Relaxed crystal structures

KInI4 (I41/amd), relaxed in r2SCAN:
{"group": "I4_1/amd", "origin": 2, "cell": {"a": 11.625, "c": 9.371}, "sites": [["K", "4a", 0, 0.75, 0.125], ["In", "4b", 0, 0.25, 0.375], ["I", "16h", 0, 0.0652, 0.194]]}

KInI4 (I-42m), relaxed in r2SCAN:
{"group": "I-42m", "cell": {"a": 8.005, "c": 9.177}, "sites": [["In", "2a", 0, 0, 0], ["K", "2b", 0, 0, 0.5], ["I", "8i", 0.196, 0.196, 0.1753]]}

RbKS (Pnma), relaxed in r2SCAN:
{"group": "Pnma", "cell": {"a": 8.238, "b": 5.002, "c": 9.466}, "sites": [["Rb", "4c", 0.0215, 0.25, 0.6792], ["K", "4c", 0.1482, 0.25, 0.0756], ["S", "4c", 0.2638, 0.25, 0.3913]]}

Cs3KS2 (Imm2), relaxed in r2SCAN:
{"group": "Imm2", "cell": {"a": 6.646, "b": 6.377, "c": 17.023}, "sites": [["S", "2a", 0, 0, 0], ["S", "2b", 0, 0.5, 0.245], ["K", "2a", 0, 0, 0.1867], ["Cs", "2a", 0, 0, 0.8], ["Cs", "2b", 0, 0.5, 0.445], ["Cs", "2b", 0, 0.5, 0.0499]]}

KInAt4 (I-42m), relaxed in r2SCAN:
{"group": "I-42m", "cell": {"a": 8.208, "c": 9.371}, "sites": [["In", "2a", 0, 0, 0], ["K", "2b", 0, 0, 0.5], ["At", "8i", 0.1979, 0.1979, 0.1781]]}

KInI4 (I-4), relaxed in r2SCAN:
{"group": "I-4", "cell": {"a": 9.065, "c": 7.277}, "sites": [["In", "2a", 0, 0, 0], ["K", "2c", 0, 0.5, 0.25], ["I", "8g", 0.1917, 0.1529, 0.22]]}

KInAt4 (Pnna), relaxed in r2SCAN:
{"group": "Pnna", "cell": {"a": 8.77, "b": 11.423, "c": 11.771}, "sites": [["K", "4d", 0.6686, 0.25, 0.25], ["In", "4c", 0.25, 0, 0.1745], ["At", "8e", 0.3501, 0.1928, 0.0428], ["At", "8e", 0.9972, 0.0469, 0.321]]}

KInAt4 (I41/a), relaxed in r2SCAN:
{"group": "I4_1/a", "origin": 2, "cell": {"a": 7.963, "c": 18.77}, "sites": [["In", "4a", 0, 0.25, 0.125], ["K", "4b", 0, 0.25, 0.625], ["At", "16f", 0.1622, -0.0015, 0.2083]]}

KInI4 (I222), relaxed in r2SCAN:
{"group": "I222", "cell": {"a": 7.788, "b": 8.216, "c": 9.171}, "sites": [["K", "2a", 0, 0, 0], ["In", "2c", 0, 0, 0.5], ["I", "8k", 0.2051, 0.1876, 0.3247]]}

KInAt4 (I222), relaxed in r2SCAN:
{"group": "I222", "cell": {"a": 7.414, "b": 8.955, "c": 9.286}, "sites": [["K", "2a", 0, 0, 0], ["In", "2c", 0, 0, 0.5], ["At", "8k", 0.2334, 0.1714, 0.322]]}
